Relaxed structures from a DFT study of N on As's site in GaAs (F-43m)

They can include metastable forms and reference structures, such as a clean host or a free molecule. Learned potentials proposed many of the starting structures, and made any amorphous part.

A periodic cell (As127Ga128N), relaxed in HSE06:
256
Lattice="-11.367 11.367 11.367 11.367 -11.367 11.367 11.367 11.367 -11.367" pbc="T T T"
Ga 11.366 8.524 -8.526
Ga 8.525 11.368 -8.527
As 7.104 7.104 -7.105
As 9.945 9.946 -7.104
As 7.104 12.789 -7.104
Ga 8.525 8.525 -5.682
Ga 14.203 8.52 -5.684
Ga 5.688 11.366 -5.679
As 12.783 4.26 -4.261
As 4.261 7.104 -4.262
As 9.942 7.101 -4.261
As 7.115 9.948 -4.251
As 4.263 12.789 -4.262
Ga 17.049 2.862 -2.822
Ga 8.519 5.674 -2.847
Ga 14.207 5.685 -2.837
Ga 5.684 8.525 -2.842
Ga 11.367 8.524 -2.837
Ga 2.84 11.368 -2.842
Ga 8.544 11.367 -2.822
Ga 5.684 14.213 -2.843
As 4.265 4.229 -1.454
As 4.259 15.663 -1.454
As 12.783 1.423 -1.424
As 18.473 1.425 -1.418
As 9.942 4.259 -1.424
As 15.632 4.296 -1.388
As 1.416 7.103 -1.418
As 7.106 7.101 -1.424
As 12.788 7.105 -1.417
As 4.262 9.946 -1.421
As 9.979 9.949 -1.388
As 7.107 12.79 -1.418
As 1.43 18.482 -1.432
Ga 17.051 0.001 0
Ga 2.84 2.841 -0.004
Ga 8.519 2.836 -0.01
Ga 14.207 2.846 0.001
Ga 5.682 5.664 -0.02
Ga 11.365 5.682 -0.002
Ga 2.841 8.524 0
Ga 8.529 8.524 0.001
Ga 14.204 8.521 0.015
Ga 5.683 11.369 0
Ga 2.842 14.229 -0.02
As 1.42 -1.42 1.42
As 7.104 -1.421 1.42
As 4.261 1.421 1.42
As 9.942 1.423 1.417
As 15.628 1.422 1.421
As 1.416 4.266 1.419
As 7.106 4.26 1.417
As 12.788 4.267 1.422
As -1.433 7.115 1.431
As 4.264 7.093 1.41
As 9.95 7.105 1.422
As 1.42 9.947 1.421
As 7.104 9.946 1.421
As 4.26 12.799 1.41
As 1.418 15.633 1.417
As -1.419 18.469 1.417
Ga 11.366 -2.842 2.84
Ga 2.836 0.005 2.843
Ga 8.525 0.002 2.841
Ga 14.203 -0.001 2.837
Ga 5.685 2.842 2.841
Ga 11.367 2.846 2.841
Ga 17.043 2.846 2.849
Ga -0.02 2.862 2.842
Ga 2.841 5.684 2.84
Ga 8.529 5.685 2.841
Ga 14.204 5.698 2.837
Ga -0.004 8.532 2.849
Ga 5.682 8.52 2.837
Ga 11.381 8.521 2.838
Ga 2.842 11.372 2.837
Ga 8.528 11.36 2.849
Ga -0.005 14.208 2.841
Ga 5.683 14.209 2.84
Ga 2.84 17.051 2.841
As 12.787 -4.263 4.263
As 4.262 -1.421 4.263
As 9.946 -1.421 4.263
As 15.629 -1.421 4.263
As 1.409 1.432 4.261
As 7.115 1.432 4.265
As 12.787 1.422 4.262
As -1.455 4.296 4.26
As 4.262 4.263 4.263
As 9.979 4.296 4.266
As 15.629 4.276 4.263
As 1.42 7.104 4.263
As 7.104 7.104 4.262
As 12.87 7.187 4.261
As -1.434 9.946 4.263
As 4.262 9.946 4.263
As 9.958 9.946 4.263
As 1.42 12.788 4.262
As 7.104 12.788 4.263
As -1.455 15.596 4.266
As 4.262 15.63 4.263
As 1.409 18.46 4.265
Ga 5.684 -5.683 5.684
Ga 8.525 -2.843 5.684
Ga 14.203 -2.841 5.688
Ga -0.001 0.002 5.684
Ga 5.688 0.005 5.683
Ga 11.366 0.001 5.685
Ga -2.843 2.846 5.685
Ga 2.84 2.842 5.684
Ga 14.215 2.846 5.677
Ga 8.544 2.862 5.683
Ga -5.68 5.699 5.688
Ga -0.005 5.685 5.685
Ga 5.683 5.684 5.685
Ga 11.422 5.739 5.679
Ga -2.858 8.521 5.688
Ga 2.842 8.52 5.688
Ga 8.528 8.532 5.677
Ga -0.004 11.36 5.676
Ga 5.682 11.372 5.688
Ga -2.898 14.154 5.679
Ga 2.841 14.209 5.685
Ga -0.02 17.031 5.683
As -4.346 9.944 7.022
As 7.106 -7.101 7.108
As 4.261 -4.263 7.105
As 9.942 -4.264 7.108
As 1.42 -1.421 7.105
As 7.104 -1.42 7.105
As 12.776 -1.423 7.116
As -1.419 1.423 7.108
As 4.263 1.421 7.105
As 9.949 1.425 7.106
As -4.264 4.267 7.103
As 1.418 4.26 7.108
As 7.108 4.266 7.106
As 12.797 4.274 7.094
As -1.426 7.106 7.103
As 4.26 7.093 7.116
As 9.957 7.115 7.094
As 1.42 9.946 7.105
As 7.104 9.947 7.105
As -1.433 12.778 7.094
As 4.264 12.799 7.116
As -4.273 15.618 7.094
Ga 11.365 -8.523 8.527
Ga 8.519 -5.678 8.535
Ga 14.207 -5.688 8.524
Ga 5.676 -2.835 8.529
Ga 11.347 -2.841 8.545
Ga 2.848 -0.007 8.529
Ga 8.524 0.001 8.53
Ga 0.005 2.837 8.535
Ga 5.684 2.841 8.53
Ga 11.372 2.851 8.52
Ga -2.841 5.682 8.527
Ga 2.842 5.664 8.545
Ga 8.534 5.689 8.52
Ga 14.212 5.739 8.47
Ga -5.68 8.521 8.51
Ga -0.005 8.524 8.524
Ga 5.683 8.524 8.525
Ga 11.421 8.53 8.47
Ga -2.898 11.363 8.47
Ga 2.841 11.369 8.525
Ga 8.529 11.368 8.524
Ga -5.689 14.154 8.47
Ga -0.01 14.203 8.52
As 9.942 -7.101 9.949
As 12.785 1.425 9.943
As -1.418 4.26 9.949
As 9.949 4.266 9.943
As -4.264 7.106 9.942
As 1.418 7.101 9.949
As 7.108 7.103 9.943
As -7.105 9.946 9.933
As -1.455 9.949 9.913
As 4.262 9.946 9.946
As 9.979 9.943 9.913
As -4.273 12.778 9.935
As 7.094 -4.252 9.958
As 4.262 -1.421 9.959
As 9.912 -1.424 9.98
As 1.43 1.411 9.958
As 7.103 1.42 9.95
As 4.259 4.229 9.98
Ga 8.544 8.526 11.347
Ga -0.02 11.367 11.347
Ga 8.519 -8.515 11.373
Ga 11.357 -5.678 11.373
Ga 5.678 -5.628 11.422
Ga 8.469 -2.837 11.422
Ga 0.055 -0.004 11.422
Ga 5.687 0.004 11.382
Ga 11.362 0.001 11.368
Ga -2.833 2.837 11.372
Ga 2.846 2.787 11.422
Ga 8.526 2.844 11.365
Ga -5.683 5.685 11.363
Ga 0.005 5.674 11.372
Ga 5.684 5.679 11.368
Ga 11.372 5.689 11.357
Ga -8.519 8.532 11.363
Ga -2.843 8.524 11.363
Ga 2.84 8.525 11.367
Ga -5.691 11.36 11.363
As 9.942 -9.942 12.786
As 7.093 -7.093 12.798
As -1.41 1.411 12.798
As 9.941 1.42 12.789
As -4.259 4.26 12.786
As 1.43 4.251 12.798
As 7.103 4.258 12.789
As -7.104 7.104 12.787
As -1.418 7.101 12.786
As 4.263 7.104 12.788
As 1.409 9.948 12.776
As 7.115 9.944 12.777
As 4.26 -4.18 12.87
As 1.503 -1.423 12.87
As 7.021 -1.419 12.871
As 4.264 1.338 12.871
Ga 8.469 -5.628 14.213
Ga 8.51 0.004 14.204
Ga 0.055 2.787 14.213
Ga 5.687 2.827 14.205
Ga -2.823 5.664 14.209
Ga 2.848 5.68 14.216
Ga 8.524 5.679 14.208
Ga -5.679 8.52 14.21
Ga 5.688 8.526 14.204
Ga 5.456 -2.615 14.435
Ga 3.067 -0.226 14.435
As 7.021 -4.18 15.632
N 4.261 -1.421 15.63
As 1.503 1.338 15.632
As 7.021 1.338 15.628
As -1.388 4.229 15.626
As 4.262 4.25 15.63
As -4.252 7.093 15.627
Ga 3.067 -2.615 16.824
Ga 5.456 -0.226 16.824
Ga 5.676 5.68 17.043
Ga 0.014 0.004 17.055
Ga -2.838 2.841 17.052
Ga 2.837 2.827 17.055
Ga 0 5.679 17.052
As 4.264 -4.18 18.389
As 1.503 -1.419 18.389
As 4.26 1.338 18.389
As -1.417 1.42 18.47
As 1.421 4.259 18.47
Ga 2.837 0.005 19.878
As 1.421 1.42 21.309
Ga 0 0.001 22.73

A periodic cell (As127Ga128N), relaxed in DD-r2SCAN (8.6% exact exchange):
256
Lattice="-11.3152 11.3152 11.3152 11.3152 -11.3152 11.3152 11.3152 11.3152 -11.3152" pbc="T T T"
Ga 11.315 8.485 -8.487
Ga 8.486 11.316 -8.488
As 7.072 7.071 -7.072
As 9.9 9.901 -7.072
As 7.072 12.73 -7.071
Ga 8.486 8.486 -5.656
Ga 14.138 8.482 -5.658
Ga 5.662 11.314 -5.652
As 12.725 4.24 -4.241
As 4.242 7.071 -4.243
As 9.897 7.068 -4.241
As 7.083 9.903 -4.232
As 4.243 12.73 -4.243
Ga 16.972 2.848 -2.809
Ga 8.48 5.648 -2.834
Ga 14.142 5.659 -2.824
Ga 5.658 8.486 -2.829
Ga 11.316 8.485 -2.824
Ga 2.827 11.316 -2.829
Ga 8.505 11.315 -2.809
Ga 5.658 14.148 -2.83
As 12.725 1.416 -1.417
As 18.388 1.418 -1.411
As 4.245 4.21 -1.447
As 9.897 4.24 -1.417
As 15.561 4.276 -1.381
As 1.41 7.07 -1.411
As 7.073 7.068 -1.417
As 12.73 7.073 -1.41
As 4.243 9.901 -1.414
As 9.933 9.904 -1.381
As 7.075 12.731 -1.411
As 4.24 15.591 -1.447
As 1.424 18.397 -1.425
Ga 16.974 0 0
Ga 2.827 2.828 -0.004
Ga 8.48 2.823 -0.009
Ga 14.142 2.833 0.001
Ga 5.657 5.638 -0.019
Ga 11.313 5.656 -0.002
Ga 2.828 8.485 0
Ga 8.49 8.485 0.001
Ga 14.139 8.482 0.014
Ga 5.657 11.317 0
Ga 2.829 14.164 -0.019
As 1.414 -1.414 1.414
As 7.072 -1.415 1.414
As 4.242 1.415 1.414
As 9.897 1.416 1.411
As 15.557 1.415 1.415
As 1.41 4.246 1.413
As 7.073 4.24 1.411
As 12.73 4.247 1.415
As -1.426 7.082 1.425
As 4.245 7.061 1.403
As 9.904 7.073 1.415
As 1.413 9.901 1.415
As 7.072 9.9 1.414
As 4.24 12.741 1.403
As 1.412 15.561 1.411
As -1.412 18.385 1.411
Ga 11.315 -2.829 2.828
Ga 2.823 0.005 2.83
Ga 8.486 0.001 2.829
Ga 14.138 -0.001 2.824
Ga -0.02 2.848 2.83
Ga 5.658 2.829 2.829
Ga 11.316 2.833 2.828
Ga 16.965 2.832 2.836
Ga 2.828 5.658 2.828
Ga 8.49 5.659 2.828
Ga 14.139 5.672 2.825
Ga -0.004 8.493 2.836
Ga 5.656 8.481 2.824
Ga 11.329 8.482 2.825
Ga 2.829 11.32 2.824
Ga 8.489 11.308 2.836
Ga -0.005 14.143 2.828
Ga 5.657 14.144 2.828
Ga 2.827 16.973 2.829
As 12.729 -4.244 4.244
As 4.243 -1.414 4.243
As 9.9 -1.414 4.243
As 15.558 -1.414 4.243
As 1.402 1.426 4.241
As 7.083 1.426 4.246
As 12.729 1.415 4.243
As 4.243 4.243 4.243
As -1.448 4.276 4.241
As 9.933 4.276 4.246
As 15.558 4.255 4.243
As 1.413 7.072 4.244
As 7.072 7.072 4.243
As 12.81 7.153 4.241
As -1.427 9.901 4.243
As 4.243 9.901 4.243
As 9.912 9.901 4.243
As 1.413 12.73 4.243
As 7.072 12.73 4.244
As -1.448 15.526 4.246
As 4.243 15.558 4.243
As 1.402 18.376 4.246
Ga 5.658 -5.658 5.658
Ga 8.486 -2.83 5.658
Ga 14.138 -2.828 5.663
Ga -0.001 0.001 5.658
Ga 5.662 0.005 5.657
Ga 11.315 0.001 5.659
Ga -2.83 2.833 5.659
Ga 2.827 2.829 5.658
Ga 8.505 2.848 5.657
Ga 14.15 2.832 5.651
Ga -5.654 5.672 5.662
Ga -0.005 5.659 5.659
Ga 5.657 5.658 5.659
Ga 11.369 5.712 5.653
Ga -2.844 8.482 5.662
Ga 2.829 8.481 5.663
Ga 8.489 8.493 5.651
Ga -0.004 11.308 5.651
Ga 5.656 11.32 5.663
Ga -2.884 14.09 5.653
Ga 2.828 14.144 5.659
Ga -0.02 16.953 5.657
As -4.325 9.898 6.991
As 7.073 -7.069 7.076
As 4.242 -4.243 7.073
As 9.897 -4.245 7.076
As 1.414 -1.415 7.073
As 7.072 -1.414 7.073
As 12.718 -1.416 7.084
As -1.412 1.416 7.076
As 4.243 1.415 7.073
As 9.903 1.418 7.074
As -4.245 4.247 7.071
As 1.412 4.24 7.076
As 7.075 4.246 7.074
As 12.739 4.254 7.062
As -1.419 7.073 7.071
As 4.24 7.061 7.084
As 9.911 7.082 7.062
As 1.413 9.9 7.072
As 7.072 9.901 7.072
As -1.426 12.72 7.062
As 4.245 12.741 7.084
As -4.254 15.547 7.062
Ga 14.148 5.712 8.432
Ga 11.369 8.491 8.433
Ga -2.884 11.311 8.432
Ga -5.663 14.09 8.432
Ga 11.313 -8.484 8.489
Ga 8.48 -5.652 8.496
Ga 14.142 -5.662 8.486
Ga 5.65 -2.822 8.49
Ga 11.295 -2.828 8.506
Ga 2.835 -0.007 8.49
Ga 8.485 0.001 8.491
Ga 0.005 2.823 8.496
Ga 5.658 2.828 8.491
Ga 11.32 2.838 8.481
Ga 2.829 5.638 8.506
Ga -2.828 5.656 8.488
Ga 8.495 5.663 8.481
Ga -5.654 8.482 8.473
Ga -0.005 8.485 8.486
Ga 5.657 8.485 8.487
Ga 2.828 11.317 8.487
Ga 8.49 11.316 8.486
Ga -0.01 14.139 8.481
As 9.897 -7.069 9.904
As 7.061 -4.233 9.912
As 4.243 -1.414 9.913
As 9.867 -1.417 9.934
As 1.424 1.405 9.912
As 7.071 1.414 9.905
As 12.727 1.418 9.898
As -1.412 4.24 9.904
As 4.24 4.21 9.934
As 9.903 4.246 9.898
As -4.245 7.073 9.897
As 1.412 7.068 9.904
As 7.075 7.07 9.898
As -7.073 9.901 9.889
As -1.448 9.904 9.868
As 4.243 9.901 9.901
As 9.933 9.898 9.868
As -4.254 12.72 9.89
Ga 8.48 -8.477 11.321
Ga 11.305 -5.652 11.321
Ga 5.661 0.004 11.329
Ga 11.31 0.001 11.316
Ga -2.82 2.824 11.321
Ga 8.488 2.831 11.314
Ga 0.005 5.648 11.321
Ga -5.657 5.659 11.311
Ga 5.658 5.653 11.316
Ga 11.32 5.663 11.306
Ga -8.48 8.493 11.312
Ga -2.83 8.485 11.311
Ga 2.827 8.486 11.315
Ga 8.505 8.487 11.296
Ga -5.665 11.308 11.312
Ga -0.02 11.315 11.296
Ga 5.653 -5.603 11.37
Ga 8.432 -2.824 11.37
Ga 0.053 -0.004 11.37
Ga 2.832 2.775 11.37
As 9.897 -9.897 12.728
As 7.061 -7.061 12.74
As -1.404 1.405 12.74
As 9.896 1.414 12.731
As -4.24 4.24 12.728
As 1.424 4.232 12.74
As 7.071 4.239 12.731
As -7.072 7.072 12.729
As -1.412 7.068 12.728
As 4.243 7.071 12.73
As 1.402 9.903 12.718
As 7.083 9.899 12.719
As 4.24 -4.162 12.811
As 1.494 -1.417 12.811
As 6.99 -1.412 12.811
As 4.245 1.334 12.811
Ga 8.431 -5.603 14.149
Ga 8.472 0.004 14.14
Ga 0.053 2.775 14.149
Ga 5.661 2.815 14.14
Ga -2.81 5.638 14.145
Ga 8.485 5.653 14.143
Ga -5.653 8.482 14.145
Ga 5.662 8.487 14.139
Ga 2.835 5.654 14.151
Ga 5.434 -2.606 14.367
Ga 3.051 -0.223 14.367
As 6.99 -4.162 15.561
N 4.242 -1.414 15.559
As 1.494 1.334 15.561
As 6.99 1.334 15.556
As -1.382 4.211 15.556
As 4.242 4.231 15.559
As -4.232 7.061 15.557
Ga 3.051 -2.606 16.75
Ga 5.434 -0.223 16.75
Ga 0.013 0.004 16.977
Ga -2.825 2.828 16.974
Ga 2.824 2.815 16.977
Ga 0 5.654 16.974
Ga 5.65 5.654 16.966
As 4.245 -4.162 18.307
As 1.494 -1.412 18.307
As 4.24 1.334 18.307
As -1.411 1.414 18.387
As 1.414 4.239 18.387
Ga 2.824 0.004 19.788
As 1.414 1.414 21.212
Ga 0 0.001 22.627

A periodic cell (As127Ga128N), relaxed in r2SCAN:
256
Lattice="-11.3358 11.3358 11.3358 11.3358 -11.3358 11.3358 11.3358 11.3358 -11.3358" pbc="T T T"
Ga 11.335 8.5 -8.502
Ga 8.501 11.336 -8.503
As 7.084 7.084 -7.085
As 9.918 9.919 -7.085
As 7.084 12.753 -7.084
Ga 8.501 8.501 -5.666
Ga 14.164 8.497 -5.669
Ga 5.672 11.335 -5.663
As 4.25 7.084 -4.251
As 4.251 12.753 -4.251
As 12.749 4.248 -4.249
As 9.915 7.081 -4.249
As 7.096 9.921 -4.239
Ga 17.003 2.854 -2.814
Ga 8.496 5.659 -2.839
Ga 14.168 5.669 -2.83
Ga 5.669 8.501 -2.834
Ga 11.336 8.501 -2.83
Ga 2.832 11.336 -2.834
Ga 8.521 11.336 -2.814
Ga 5.668 14.174 -2.835
As 12.749 1.419 -1.42
As 18.422 1.421 -1.414
As 4.253 4.218 -1.449
As 9.915 4.248 -1.42
As 15.589 4.284 -1.384
As 1.413 7.083 -1.414
As 7.086 7.081 -1.42
As 12.753 7.086 -1.413
As 4.25 9.919 -1.417
As 9.951 9.922 -1.384
As 7.088 12.755 -1.414
As 4.247 15.62 -1.449
As 1.426 18.431 -1.428
Ga 17.005 0 0
Ga 2.832 2.833 -0.004
Ga 8.496 2.829 -0.009
Ga 14.168 2.838 0.001
Ga 5.667 5.648 -0.019
Ga 11.333 5.666 -0.002
Ga 2.833 8.5 0
Ga 8.505 8.501 0.001
Ga 14.165 8.498 0.014
Ga 5.668 11.337 0
Ga 2.834 14.189 -0.019
As 1.416 -1.416 1.417
As 7.084 -1.418 1.417
As 4.25 1.417 1.417
As 9.915 1.419 1.414
As 15.586 1.417 1.417
As 7.086 4.248 1.414
As 1.413 4.254 1.416
As 12.753 4.255 1.418
As -1.429 7.095 1.427
As 4.252 7.074 1.406
As 9.922 7.086 1.418
As 1.416 9.919 1.417
As 7.085 9.918 1.417
As 4.248 12.764 1.406
As 1.415 15.59 1.414
As -1.415 18.419 1.414
Ga 11.335 -2.834 2.833
Ga 2.828 0.005 2.835
Ga 8.501 0.001 2.834
Ga 14.164 -0.001 2.829
Ga 5.669 2.834 2.834
Ga 11.336 2.838 2.833
Ga 16.996 2.837 2.841
Ga -0.02 2.854 2.835
Ga 2.833 5.668 2.833
Ga 8.505 5.669 2.833
Ga 14.165 5.682 2.83
Ga -0.004 8.509 2.841
Ga 5.666 8.497 2.829
Ga 11.349 8.497 2.83
Ga 2.834 11.341 2.829
Ga 8.505 11.329 2.841
Ga -0.005 14.169 2.833
Ga 5.668 14.17 2.833
Ga 2.832 17.004 2.834
As 1.405 1.428 4.249
As -1.45 4.284 4.248
As 12.833 7.166 4.249
As 12.752 -4.251 4.252
As 4.25 -1.417 4.251
As 9.918 -1.417 4.251
As 15.586 -1.417 4.251
As 7.096 1.428 4.253
As 12.752 1.417 4.251
As 4.25 4.251 4.251
As 9.951 4.284 4.254
As 15.586 4.263 4.251
As 1.416 7.085 4.252
As 7.085 7.085 4.251
As -1.43 9.919 4.251
As 4.25 9.919 4.251
As 9.93 9.919 4.251
As 1.416 12.753 4.251
As 7.085 12.753 4.252
As -1.45 15.554 4.254
As 4.25 15.587 4.251
As 1.405 18.409 4.253
Ga 5.669 -5.668 5.669
Ga 8.501 -2.835 5.669
Ga 14.164 -2.833 5.673
Ga -0.001 0.001 5.669
Ga 5.672 0.005 5.667
Ga 11.335 0 5.67
Ga -2.836 2.838 5.669
Ga 2.832 2.834 5.669
Ga 14.176 2.837 5.661
Ga 8.521 2.854 5.668
Ga -5.664 5.682 5.673
Ga -0.005 5.669 5.669
Ga 5.668 5.668 5.67
Ga 11.389 5.722 5.664
Ga -2.849 8.498 5.673
Ga 2.834 8.497 5.673
Ga 8.505 8.509 5.661
Ga -0.004 11.329 5.661
Ga 5.666 11.341 5.673
Ga -2.889 14.116 5.664
Ga 2.833 14.17 5.67
Ga -0.02 16.984 5.668
As -4.332 9.916 7.004
As 7.086 -7.082 7.089
As 4.25 -4.251 7.086
As 9.915 -4.253 7.089
As 1.416 -1.418 7.086
As 7.084 -1.416 7.086
As 12.741 -1.419 7.097
As -1.415 1.419 7.089
As 4.251 1.417 7.086
As 9.921 1.421 7.087
As 1.415 4.248 7.089
As -4.252 4.255 7.084
As 7.088 4.254 7.087
As 12.762 4.262 7.075
As -1.422 7.086 7.084
As 4.248 7.073 7.097
As 9.929 7.095 7.075
As 1.416 9.918 7.085
As 7.085 9.919 7.085
As -1.429 12.743 7.075
As 4.252 12.764 7.097
As -4.262 15.576 7.075
Ga 14.173 5.722 8.448
Ga 11.389 8.506 8.448
Ga -2.889 11.332 8.448
Ga -5.673 14.116 8.448
Ga 11.333 -8.5 8.504
Ga 8.496 -5.663 8.511
Ga 14.168 -5.672 8.501
Ga 5.66 -2.827 8.506
Ga 11.316 -2.834 8.522
Ga 2.84 -0.007 8.506
Ga 8.5 0.001 8.506
Ga 0.005 2.829 8.511
Ga 5.668 2.833 8.506
Ga 11.341 2.843 8.497
Ga 2.834 5.648 8.522
Ga -2.833 5.666 8.504
Ga 8.511 5.673 8.497
Ga -5.664 8.498 8.488
Ga -0.005 8.501 8.501
Ga 5.668 8.5 8.502
Ga 2.833 11.337 8.502
Ga 8.505 11.337 8.501
Ga -0.01 14.164 8.497
As 9.915 -7.082 9.922
As 7.074 -4.241 9.93
As 4.25 -1.417 9.931
As 1.426 1.407 9.93
As 7.084 1.416 9.923
As 12.75 1.421 9.916
As -1.414 4.248 9.922
As 9.922 4.254 9.916
As -4.252 7.086 9.915
As 1.415 7.081 9.922
As 7.088 7.083 9.916
As -7.086 9.919 9.907
As -1.45 9.922 9.886
As 4.25 9.919 9.919
As 9.951 9.916 9.886
As -4.262 12.743 9.908
As 9.885 -1.42 9.952
As 4.248 4.218 9.952
Ga 8.496 -8.493 11.341
Ga 11.326 -5.663 11.341
Ga 11.331 0.001 11.337
Ga -2.825 2.829 11.341
Ga 8.503 2.836 11.334
Ga -5.668 5.669 11.332
Ga 0.005 5.659 11.341
Ga 5.668 5.664 11.337
Ga 11.34 5.673 11.327
Ga -8.496 8.509 11.333
Ga -2.836 8.501 11.332
Ga 2.832 8.501 11.336
Ga 8.521 8.502 11.317
Ga -5.675 11.329 11.333
Ga -0.02 11.335 11.316
Ga 5.663 -5.614 11.39
Ga 8.447 -2.83 11.39
Ga 0.053 -0.004 11.39
Ga 5.672 0.004 11.35
Ga 2.837 2.78 11.39
As 1.405 9.921 12.742
As 7.096 9.917 12.742
As 9.915 -9.915 12.751
As 7.074 -7.074 12.763
As 4.248 -4.17 12.834
As 1.497 -1.419 12.834
As 7.004 -1.415 12.834
As 4.253 1.336 12.834
As -1.407 1.407 12.763
As 9.914 1.416 12.754
As -4.248 4.248 12.751
As 1.426 4.24 12.763
As 7.084 4.247 12.754
As -7.085 7.085 12.753
As -1.415 7.081 12.751
As 4.251 7.084 12.753
Ga 8.447 -5.614 14.174
Ga 8.487 0.004 14.166
Ga 0.053 2.78 14.174
Ga 5.672 2.82 14.166
Ga -2.815 5.648 14.17
Ga 2.84 5.665 14.177
Ga 8.5 5.664 14.169
Ga -5.664 8.497 14.171
Ga 5.672 8.503 14.165
Ga 5.444 -2.611 14.393
Ga 3.056 -0.223 14.393
As 7.003 -4.17 15.59
N 4.25 -1.417 15.587
As 1.497 1.336 15.59
As 7.003 1.336 15.585
As -1.385 4.218 15.584
As 4.25 4.239 15.587
As -4.24 7.074 15.585
Ga 3.056 -2.611 16.781
Ga 5.444 -0.223 16.781
Ga 0.013 0.005 17.008
Ga -2.831 2.833 17.005
Ga 2.829 2.82 17.008
Ga 0 5.664 17.005
Ga 5.66 5.664 16.997
As 4.253 -4.17 18.34
As 1.497 -1.414 18.34
As 4.248 1.336 18.34
As -1.414 1.416 18.42
As 1.417 4.247 18.42
Ga 2.829 0.004 19.824
As 1.417 1.416 21.251
Ga 0 0.001 22.668
